Relaxed point defects in SbGa8As7 (Pmm2)

Each is one defect in a periodic cell, named by the atoms that it adds and removes. Nearby atoms may have rearranged, and its site needn't be the most stable one. Unless it was free, the lattice is the bulk crystal's, which may come from another functional.

One interstitial Ga atom (As28Ga33Sb4, charge +3), loosely relaxed in r2SCAN:
65
Lattice="-8.0956 0 5.721 8.0956 0 5.721 0 16.2048 0" pbc="T T T"
As -0.021 12.021 0.015
Ga -2.042 0.007 1.648
Ga 2.189 0.002 1.777
As -2.043 2.15 2.842
As 1.981 2.171 2.85
As -2.042 14.064 2.839
As -2.045 6.124 2.854
As 2.005 6.113 2.852
As -2.045 10.087 2.855
As 2.006 10.095 2.852
As 1.981 14.039 2.85
Ga -0.038 2.215 4.245
Ga -0.023 6.149 4.25
Ga -0.023 10.062 4.249
Ga -0.039 14 4.246
Ga -4.042 2.216 4.258
Ga 3.956 2.277 4.279
Ga -4.068 6.148 4.251
Ga 4.019 6.154 4.254
Ga -4.068 10.061 4.251
Ga 4.019 10.061 4.254
Ga 3.956 13.932 4.279
Ga -4.039 13.997 4.258
Sb -4.107 0.004 5.665
Sb 0.039 0.005 5.664
As -4.071 4.16 5.701
As -0.008 4.156 5.694
As 4.036 4.195 5.734
As 8.073 4.19 5.734
As -4.076 8.104 5.712
As -0.016 8.105 5.712
As 4.024 8.108 5.718
As 8.078 8.106 5.724
As -4.07 12.05 5.699
As 4.037 12.017 5.738
As -0.009 12.056 5.693
Sb -7.972 0.005 5.768
Sb 3.897 0.006 5.752
Ga -2.036 4.236 7.046
Ga -2.037 11.955 7.042
Ga -6.081 4.155 7.103
Ga 1.998 4.153 7.103
Ga 6.055 4.153 7.128
Ga -6.09 8.104 7.126
Ga -2.047 8.1 7.097
Ga 2.002 8.104 7.122
Ga 6.048 8.106 7.117
Ga -6.079 12.053 7.104
Ga 1.997 12.055 7.103
Ga 6.057 12.057 7.13
Ga -2.039 0.003 7.188
Ga 1.839 0.001 7.501
As -2.043 2.149 8.594
As 2.037 2.169 8.576
As -2.039 6.123 8.589
As 2.003 6.114 8.572
As -2.037 10.077 8.59
As 2.004 10.095 8.571
As 2.039 14.039 8.576
As -2.042 14.051 8.584
Ga 0.054 2.271 10.002
Ga -0.007 6.153 9.982
Ga -0.004 10.059 9.982
Ga 0.058 13.938 10.003
Ga -2.033 16.185 9.996

One interstitial Ga atom (As28Ga33Sb4, charge +1), relaxed in r2SCAN:
65
Lattice="-8.0956 0 5.721 8.0956 0 5.721 0 16.2048 0" pbc="T T T"
As 0.012 8.117 0.019
As 0.009 12.049 0.02
Ga -2.021 16.186 1.595
Ga 2.018 16.173 1.628
As -2.021 2.113 2.842
As 2.123 2.131 2.785
As -2.021 6.12 2.841
As -2.02 14.069 2.848
As 2.029 6.114 2.857
As -2.024 10.105 2.868
As 2.033 10.107 2.871
As 2.029 14.064 2.878
Ga -4.183 2.186 4.176
Ga 0.146 2.186 4.169
Ga -4.038 6.159 4.249
Ga -4.03 13.973 4.238
Ga -0.012 13.974 4.242
Ga 4.055 2.176 4.288
Ga 4.024 6.147 4.304
Ga -0.005 6.154 4.253
Ga -4.048 10.084 4.275
Ga 0.002 10.083 4.272
Ga 4.045 10.083 4.283
Ga 4.022 14 4.305
As 4.053 4.146 5.718
As -4.054 4.179 5.698
As 0.013 4.172 5.699
As -4.042 8.111 5.73
As -0.005 8.109 5.727
As 4.037 8.118 5.744
As 4.039 12.048 5.745
As -4.042 12.054 5.734
As -0.006 12.052 5.732
Sb -4.085 16.145 5.712
Sb -8.084 16.199 5.728
Sb 0.045 16.15 5.707
Sb 4.042 16.198 5.731
Ga -2.022 1.995 5.767
Ga -6.064 4.148 7.1
Ga 2.024 4.146 7.103
Ga 6.075 4.126 7.122
Ga -6.062 8.12 7.147
Ga -2.023 8.131 7.139
Ga 2.014 8.123 7.146
Ga 6.074 8.121 7.135
Ga -6.065 12.087 7.133
Ga -2.023 12.068 7.132
Ga 2.015 12.086 7.133
Ga 6.073 12.083 7.126
Ga -2.022 4.25 7.213
Ga 2.033 16.173 7.35
Ga -2.018 16.046 7.415
As 1.939 2.128 8.508
As -2.021 2.118 8.619
As 2.023 6.116 8.577
As -2.025 10.103 8.594
As 2.018 10.108 8.593
As 2.024 14.063 8.6
As -2.022 6.192 8.656
As -2.023 13.981 8.676
Ga 0.006 2.177 10.005
Ga 0.027 6.145 10.025
Ga 0.002 10.084 10.001
Ga 0.028 14.001 10.025
As 0.003 4.144 11.438

One interstitial Ga atom (As28Ga33Sb4, charge +2, atomic moments summing to 0.6 μB), loosely relaxed in r2SCAN:
65
Lattice="-8.0956 0 5.721 8.0956 0 5.721 0 16.2048 0" pbc="T T T"
As 0.009 8.117 0.012
As 0.007 12.046 0.014
Sb -0.002 16.199 0.006
Ga -2.02 16.174 1.623
Ga 2 16.177 1.636
As 2.103 2.126 2.803
As -2.02 6.129 2.84
As -2.021 14.054 2.842
As -2.024 2.121 2.851
As 2.027 6.119 2.858
As -2.023 10.102 2.871
As 2.032 10.107 2.867
As 2.029 14.067 2.874
Ga -4.171 2.203 4.181
Ga 0.126 2.202 4.182
Ga -4.032 6.169 4.246
Ga -0.01 6.168 4.248
Ga -4.022 13.967 4.229
Ga -0.02 13.967 4.23
Ga 4.043 2.18 4.289
Ga 4.022 6.146 4.3
Ga -4.05 10.085 4.269
Ga 0.005 10.085 4.268
Ga 4.044 10.082 4.276
Ga 4.022 13.999 4.302
As 4.055 4.146 5.716
As -4.054 4.175 5.706
As 0.011 4.173 5.706
As -4.048 8.113 5.729
As 0.003 8.113 5.728
As 4.042 8.117 5.735
As 4.042 12.046 5.737
As -4.046 12.058 5.732
As 0.001 12.057 5.731
Sb -4.081 16.157 5.721
Sb 0.038 16.157 5.722
Sb 4.057 16.199 5.728
Ga -2.026 1.963 5.785
Ga -6.08 4.148 7.119
Ga 2.038 4.148 7.119
Ga 6.075 4.145 7.126
Ga -6.068 8.125 7.141
Ga -2.022 8.132 7.123
Ga 2.023 8.126 7.141
Ga 6.074 8.129 7.128
Ga -6.069 12.082 7.129
Ga -2.022 12.054 7.119
Ga 2.024 12.081 7.13
Ga 6.073 12.065 7.117
Ga -2.02 4.255 7.201
Ga -2.019 16.04 7.448
Ga 2.053 16.177 7.355
As 1.952 2.126 8.522
As -2.021 2.111 8.606
As 2.026 6.119 8.579
As -2.022 6.188 8.647
As -2.024 10.096 8.593
As 2.02 10.106 8.589
As 2.025 14.067 8.595
As -2.022 13.964 8.668
Ga 0.013 2.179 10.008
Ga 0.03 6.145 10.021
Ga 0.005 10.082 9.995
Ga 0.03 13.998 10.022
As -0.001 4.144 11.436

As in place of one Ga atom (As29Ga31Sb4, charge +1, atomic moments summing to 0.6 μB), relaxed in r2SCAN:
64
Lattice="-8.0956 0 5.721 8.0956 0 5.721 0 16.2048 0" pbc="T T T"
Ga -2.036 0 1.644
As 2.03 0 1.652
As -2.033 2.127 2.872
As 2.022 2.275 2.901
As -2.024 6.105 2.854
As 2.023 6.131 2.866
As -2.024 10.1 2.854
As 2.023 10.073 2.866
As 2.022 13.93 2.901
As -2.033 14.077 2.873
Ga -4.066 2.218 4.257
Ga -0.023 2.192 4.276
Ga 4.065 2.191 4.277
Ga -4.046 6.128 4.265
Ga -0.005 6.128 4.271
Ga 4.051 6.128 4.272
Ga -4.046 10.076 4.265
Ga -0.005 10.076 4.271
Ga 4.051 10.077 4.272
Ga -4.066 13.986 4.257
Ga -0.023 14.012 4.276
Ga 4.065 14.013 4.277
Sb -4.014 0 5.696
Sb -0.003 0 5.719
Sb 4.047 0 5.721
Sb 8.066 0 5.704
As 0.001 4.148 5.72
As 4.044 4.148 5.721
As -4.042 4.154 5.722
As 8.086 4.154 5.719
As -4.048 8.102 5.716
As -0.004 8.102 5.722
As 4.05 8.103 5.723
As -4.042 12.05 5.721
As 0.001 12.057 5.72
As 4.044 12.057 5.722
As 8.087 12.05 5.719
Ga -2.019 4.114 7.128
Ga 2.022 4.114 7.123
Ga 6.064 4.116 7.127
Ga -6.074 4.19 7.093
Ga -6.073 8.102 7.122
Ga -2.027 8.102 7.133
Ga 2.023 8.102 7.134
Ga 6.074 8.102 7.133
Ga -6.073 12.015 7.093
Ga -2.019 12.091 7.128
Ga 2.022 12.091 7.123
Ga 6.064 12.088 7.127
Ga 2.02 0 7.336
Ga -2.016 0 7.365
As -2.019 2.125 8.595
As 2.022 2.124 8.581
As -2.027 6.104 8.575
As 2.023 6.101 8.576
As -2.027 10.101 8.575
As 2.023 10.104 8.576
As -2.019 14.08 8.595
As 2.022 14.081 8.581
Ga 0.015 2.215 9.98
Ga -0.004 6.129 9.984
Ga -0.004 10.076 9.984
Ga 0.015 13.989 9.98
As -0.002 8.102 11.435

Sb in place of one Ga atom (As28Ga31Sb5, charge +1, atomic moments summing to 0.6 μB), relaxed in r2SCAN:
64
Lattice="-8.0956 0 5.721 8.0956 0 5.721 0 16.2048 0" pbc="T T T"
Ga -2.045 0 1.64
Sb 2.036 0 1.694
As -2.02 2.143 2.854
As -2.019 6.116 2.862
As 2.024 6.155 2.87
As 2.024 10.049 2.87
As -2.018 10.088 2.861
As -2.02 14.061 2.854
As 2.019 2.409 2.977
As 2.019 13.796 2.977
Ga -4.055 2.243 4.23
Ga -4.055 13.962 4.23
Ga -0.042 2.215 4.302
Ga 4.081 2.215 4.303
Ga -4.047 6.135 4.26
Ga -0.003 6.135 4.274
Ga 4.049 6.135 4.275
Ga -4.047 10.069 4.26
Ga -0.003 10.07 4.274
Ga 4.049 10.07 4.275
Ga -0.042 13.989 4.302
Ga 4.082 13.99 4.303
Sb -3.926 0 5.609
Sb 0.008 0 5.717
Sb 4.039 0 5.719
As -4.044 4.165 5.715
As -0.011 4.167 5.738
As 4.056 4.167 5.739
As -4.048 8.102 5.715
As -0.003 8.102 5.728
As 4.048 8.103 5.729
As -4.044 12.04 5.714
As -0.011 12.038 5.738
As 4.056 12.037 5.739
Ga -2.032 4.136 7.13
Ga 2.022 4.122 7.124
Ga 6.078 4.141 7.129
Ga -6.074 4.235 7.086
Ga -6.073 8.102 7.117
Ga -2.03 8.102 7.132
Ga 2.023 8.102 7.134
Ga 6.076 8.102 7.13
Ga -6.073 11.969 7.086
Ga -2.032 12.068 7.13
Ga 2.022 12.083 7.123
Ga 6.079 12.064 7.129
Ga 2.022 0 7.335
Ga -2.004 0 7.359
As -2.032 2.138 8.578
As 2.021 2.128 8.573
As -2.033 6.114 8.581
As 2.023 6.107 8.576
As -2.033 10.09 8.581
As 2.023 10.098 8.576
As -2.032 14.066 8.578
As 2.021 14.077 8.573
Ga 0.004 2.239 9.957
Ga -0.004 6.135 9.98
Ga -0.004 10.069 9.98
Ga 0.004 13.966 9.957
Sb -0.109 0 11.346
As -0.007 4.165 11.434
As -0.002 8.102 11.434
As -0.006 12.039 11.434

Sb in place of one Ga atom (As56Ga63Sb9, charge +2), loosely relaxed in r2SCAN:
128
Lattice="-8.0956 0 11.4419 8.0956 0 11.4419 0 16.2048 0" pbc="T T T"
As 2.024 6.109 2.872
As 2.024 10.092 2.871
As 2.025 2.267 2.96
As 2.025 13.934 2.961
Ga -0.067 2.183 4.317
Ga -0.01 6.124 4.275
Ga -0.01 10.081 4.274
Ga -0.067 14.022 4.315
Sb -4.05 -0.001 5.722
As -4.048 4.143 5.724
As -0.002 4.151 5.739
As 4.05 4.152 5.739
As 0 8.101 5.719
As 4.047 8.101 5.719
As -0.002 12.05 5.736
As 4.05 12.05 5.737
As -4.048 12.061 5.722
Sb 0.005 -0.002 5.754
Sb 4.044 -0.001 5.755
Ga -2.033 4.113 7.137
Ga 2.024 4.105 7.144
Ga -2.025 8.103 7.131
Ga 2.024 8.103 7.135
Ga -2.033 12.094 7.135
Ga 2.024 12.101 7.142
Ga -2.041 0.002 7.335
Ga 2.025 0.001 7.362
As -2.019 2.115 8.592
As 2.024 2.119 8.602
As 6.067 2.116 8.592
As -2.023 6.106 8.577
As 2.024 6.103 8.58
As -2.023 10.097 8.576
As 2.024 10.099 8.578
As -2.019 14.087 8.59
As 2.024 14.082 8.599
As 6.068 14.087 8.59
Ga 0.001 2.183 9.999
Ga 4.049 2.183 9.999
Ga -4.057 2.251 9.953
Ga -4.047 6.137 9.981
Ga 0 6.123 9.995
Ga 4.049 6.123 9.995
Ga -4.047 10.071 9.981
Ga 0 10.083 9.994
Ga 4.049 10.083 9.994
Ga -4.058 13.956 9.951
Ga 0 14.022 9.996
Ga 4.049 14.022 9.996
Sb -3.898 0 11.347
Sb 7.946 -0.001 11.346
Sb 0.004 -0.002 11.447
Sb 4.044 -0.002 11.447
As 0.002 4.141 11.444
As 4.045 4.141 11.444
As -4.036 4.161 11.443
As 8.084 4.161 11.443
As -8.095 8.102 11.44
As -4.049 8.102 11.44
As 0 8.101 11.44
As 4.048 8.101 11.439
As -4.036 12.043 11.442
As 8.084 12.043 11.442
As 0.002 12.061 11.443
As 4.046 12.061 11.442
Ga -6.071 4.178 12.794
Ga -6.071 8.105 12.846
Ga -6.071 12.03 12.795
Ga -2.011 4.117 12.853
Ga 2.024 4.106 12.854
Ga 6.06 4.117 12.853
Ga -2.023 8.103 12.853
Ga 2.024 8.103 12.857
Ga 6.071 8.103 12.853
Ga -2.012 12.09 12.851
Ga 2.024 12.101 12.851
Ga 6.061 12.09 12.851
Sb -6.071 0 13.069
Ga -1.972 0.002 13.103
Ga 2.025 0.002 13.059
Ga 6.022 0.001 13.102
As -2.009 2.128 14.315
As 2.024 2.117 14.309
As 6.059 2.128 14.314
As -2.022 6.104 14.299
As 2.024 6.101 14.297
As 6.07 6.104 14.299
As -2.022 10.099 14.298
As 2.024 10.103 14.296
As 6.07 10.099 14.297
As -2.01 14.075 14.312
As 2.024 14.086 14.307
As 6.059 14.075 14.312
Ga 0.017 2.186 15.718
Ga 4.034 2.185 15.717
Ga -4.036 6.124 15.718
Ga 0.005 6.122 15.715
Ga 4.045 6.122 15.715
Ga -4.036 10.082 15.716
Ga 0.005 10.084 15.714
Ga 4.045 10.085 15.714
Ga 0.017 14.02 15.715
Ga 4.034 14.021 15.715
Ga -3.977 2.183 15.76
Ga -3.978 14.022 15.759
Sb 0.003 -0.001 17.164
As -0.001 4.143 17.166
As -0.001 8.101 17.158
As 4.049 8.101 17.158
As -0.001 12.06 17.164
Ga -2.014 4.113 18.579
Ga 2.024 4.124 18.563
Ga -2.022 8.104 18.574
Ga 2.024 8.104 18.569
Ga -2.014 12.094 18.577
Ga 2.024 12.084 18.561
Ga -2.005 0.002 18.777
Ga 2.025 0.003 18.765
As 2.024 2.124 20.016
As -2.024 6.106 20.019
As 2.024 6.108 20.017
As -2.025 10.098 20.018
As 2.024 10.097 20.016
As 2.024 14.081 20.014
Ga 0.011 2.251 21.394
Ga 0.001 6.137 21.424
Ga 0.001 10.071 21.423
Ga 0.011 13.955 21.393

Ga in place of one Sb atom (As56Ga65Sb7, charge -2), relaxed in r2SCAN:
128
Lattice="-8.0956 0 11.4419 8.0956 0 11.4419 0 16.2048 0" pbc="T T T"
Ga -0.005 16.202 0.016
As 2.019 6.098 2.851
Ga -0.003 2.183 4.234
Ga -0.003 14.026 4.231
Ga -0.001 6.116 4.274
Ga -0.001 10.091 4.273
Sb -0.005 -0.001 5.709
As -0.003 4.131 5.72
As 4.051 4.134 5.729
As -0.002 8.102 5.722
As 4.046 8.102 5.716
As -0.003 12.073 5.716
As 4.05 12.069 5.725
Ga -2.027 4.094 7.123
Ga 2.022 4.093 7.125
Ga -2.028 8.103 7.141
Ga 2.024 8.103 7.141
Ga -2.026 12.113 7.121
Ga 2.022 12.114 7.122
Ga -2.024 0.002 7.311
Ga 2.016 0.002 7.312
As -6.099 2.113 8.621
As -2.028 2.112 8.587
As 2.023 2.111 8.589
As 6.093 2.113 8.622
As -2.029 6.094 8.578
As 2.024 6.094 8.579
As -2.029 10.109 8.576
As 2.024 10.109 8.577
As -6.097 14.088 8.616
As -2.028 14.09 8.584
As 2.023 14.092 8.586
As 6.092 14.089 8.618
Ga 4.055 2.15 9.987
Ga -4.059 2.151 9.986
Ga -0.003 2.171 9.98
Ga -4.057 6.107 10.002
Ga -0.002 6.113 9.997
Ga 4.053 6.107 10.003
Ga -4.057 10.099 10
Ga -0.002 10.094 9.995
Ga 4.053 10.099 10.002
Ga -0.002 14.037 9.978
Ga -4.058 14.056 9.983
Ga 4.055 14.057 9.985
As -4.056 4.123 11.448
As -0.004 4.129 11.447
As 4.049 4.123 11.448
As -4.056 8.101 11.438
As -0.003 8.101 11.44
As 4.05 8.101 11.44
As -4.055 12.08 11.445
As -0.003 12.074 11.444
As 4.049 12.08 11.446
Sb -4.083 -0.002 11.474
Sb -0.005 0 11.457
Sb 4.074 -0.002 11.478
Ga -6.253 0.004 12.927
Ga 6.246 0.005 12.928
Ga -6.098 4.083 12.858
Ga -2.033 4.089 12.856
Ga 2.027 4.089 12.856
Ga 6.093 4.083 12.858
Ga -6.085 8.104 12.861
Ga -2.032 8.103 12.862
Ga 2.026 8.103 12.862
Ga 6.081 8.103 12.862
Ga -6.097 12.125 12.854
Ga -2.032 12.118 12.854
Ga 2.027 12.118 12.853
Ga 6.092 12.126 12.854
Ga -2.046 0.002 13.04
Ga 2.036 0.002 13.041
As -6.069 2.088 14.295
As -2.028 2.109 14.326
As 2.02 2.109 14.326
As 6.062 2.088 14.296
As -2.031 6.096 14.301
As 2.024 6.095 14.302
As 6.073 6.098 14.294
As -6.077 10.107 14.291
As -2.031 10.107 14.299
As 2.024 10.107 14.3
As 6.074 10.108 14.29
As -6.069 14.117 14.29
As -2.028 14.094 14.324
As 2.02 14.094 14.324
As 6.062 14.117 14.29
Ga -4.075 2.181 15.701
Ga -0.003 2.173 15.723
Ga 4.069 2.182 15.7
Ga -4.061 6.11 15.721
Ga -0.004 6.107 15.724
Ga 4.056 6.11 15.72
Ga -4.061 10.096 15.719
Ga -0.004 10.098 15.723
Ga 4.057 10.096 15.717
Ga -4.075 14.026 15.698
Ga -0.003 14.034 15.721
Ga 4.069 14.026 15.698
Sb -4.041 -0.001 17.165
Sb -0.004 -0.001 17.194
Sb 4.033 -0.001 17.164
As -0.004 4.134 17.183
As 4.037 4.135 17.171
As -0.003 8.101 17.16
As 4.045 8.102 17.156
As -0.004 12.068 17.18
As 4.038 12.068 17.167
Ga -2.032 4.076 18.599
Ga 2.025 4.076 18.597
Ga -2.028 8.103 18.591
Ga 2.024 8.103 18.59
Ga -2.033 12.13 18.595
Ga 2.026 12.129 18.593
Ga -2.041 0.002 18.802
Ga 2.035 0.002 18.801
As -2.019 6.096 20.026
As 2.013 6.096 20.024
As -2.019 10.106 20.023
As 2.013 10.107 20.022
Ga -0.002 6.093 21.467
Ga -0.002 10.113 21.466
Ga -0.002 1.985 21.566
Ga -0.001 14.222 21.561
As -0.003 4.098 22.867
As -0.003 8.1 22.873
As -0.003 12.105 22.865

Ga in place of one As atom (As55Ga65Sb8, charge -2), relaxed in r2SCAN:
128
Lattice="-8.0956 0 11.4419 8.0956 0 11.4419 0 16.2048 0" pbc="T T T"
As 0.005 12.071 0.006
As -2.043 2.118 2.891
Ga 2.023 2.105 2.879
As -2.011 6.087 2.859
As 2.024 10.094 2.859
As -2.015 14.106 2.87
Ga 0.058 2.21 4.2
Ga 0.026 6.1 4.282
Ga 0.005 10.092 4.277
Ga 0.021 14.059 4.271
Sb -4.042 0.007 5.738
Sb -0.022 0.038 5.715
As -4.049 4.137 5.732
As -0.027 4.126 5.739
As 0.003 8.103 5.711
As 0.001 12.077 5.713
Ga -2.019 4.117 7.146
Ga 2.024 4.097 7.104
Ga -2.014 8.109 7.133
Ga 2.025 8.104 7.134
Ga -2.017 12.106 7.122
Ga 2.024 12.114 7.122
Ga 2.024 0.009 7.287
Ga -2.009 16.189 7.338
As -6.071 2.115 8.615
As -2.029 2.112 8.59
As 2.024 2.114 8.577
As 6.077 2.112 8.591
As -6.072 6.097 8.584
As -2.023 6.121 8.581
As 2.024 6.096 8.568
As 6.071 6.119 8.58
As -2.028 10.108 8.576
As 2.025 10.11 8.573
As -6.072 14.093 8.6
As -2.023 14.07 8.592
As 2.024 14.099 8.575
As 6.071 14.071 8.592
Ga -4.036 2.176 10.013
Ga 0.003 2.18 9.973
Ga 4.046 2.18 9.973
Ga -4.034 6.116 9.998
Ga 0.006 6.119 9.991
Ga 4.044 6.119 9.991
Ga -4.048 10.089 10.009
Ga 0.001 10.091 9.995
Ga 4.05 10.091 9.995
Ga -4.036 14.037 9.992
Ga 0.006 14.032 9.979
Ga 4.043 14.032 9.98
Sb -0.008 0.003 11.444
Sb 4.057 0.003 11.445
As -0.001 4.136 11.438
As 4.049 4.136 11.438
As -8.092 4.156 11.437
As -4.05 4.155 11.436
As -8.089 8.098 11.447
As -4.054 8.098 11.446
As -0.004 8.103 11.442
As 4.052 8.103 11.442
As -4.052 12.071 11.447
As -0.002 12.071 11.444
As 4.05 12.071 11.445
Sb -8.056 16.19 11.458
Sb -4.086 16.189 11.458
Ga -2.032 4.083 12.844
Ga 2.025 4.101 12.839
Ga 6.082 4.082 12.845
Ga 2.024 12.113 12.85
Ga -6.071 3.996 12.884
Ga -6.071 8.09 12.889
Ga -2.03 8.093 12.867
Ga 2.024 8.101 12.859
Ga 6.079 8.094 12.867
Ga -6.071 12.092 12.871
Ga -2.029 12.12 12.856
Ga 6.078 12.12 12.857
Ga -2.043 0.025 13.039
Ga 2.025 0.009 13.039
Ga 6.093 0.026 13.04
Ga -6.07 0.048 13.137
As -2.005 2.118 14.332
As 2.024 2.12 14.309
As -6.072 6.075 14.272
As -2.036 6.087 14.301
As 2.024 6.097 14.301
As -2.024 10.108 14.295
As 2.024 10.107 14.296
As 6.072 10.108 14.295
As -6.072 14.068 14.29
As -2.032 14.105 14.312
As 2.024 14.095 14.312
Ga -4.105 2.208 15.639
Ga 0.007 2.183 15.7
Ga 4.042 2.183 15.7
Ga -4.073 6.099 15.724
Ga -0.009 6.113 15.715
Ga 4.059 6.113 15.715
Ga -4.051 10.092 15.718
Ga -0.001 10.091 15.717
Ga 4.051 10.091 15.717
Ga -0.006 14.044 15.705
Ga 4.056 14.044 15.706
Ga -4.067 14.059 15.712
Sb -4.025 0.038 17.157
Sb -0.005 0.007 17.179
As -4.023 4.124 17.18
As 0.001 4.137 17.174
As -4.05 8.103 17.153
As 0.001 8.101 17.159
As 4.047 8.101 17.16
As -4.048 12.077 17.154
As 0.002 12.073 17.16
As 4.045 12.074 17.161
Ga -2.029 4.116 18.587
Ga 2.024 4.091 18.583
Ga -2.033 8.108 18.574
Ga 2.024 8.098 18.586
Ga -2.029 12.107 18.564
Ga 2.024 12.118 18.577
Ga 2.025 0.009 18.779
Ga -2.037 16.19 18.78
As -2.019 10.107 20.018
As 2.024 10.107 20.019
Ga -0.012 6.116 21.441
Ga -0.011 14.038 21.435
Ga -0.01 2.176 21.455
Ga 0.002 10.089 21.451
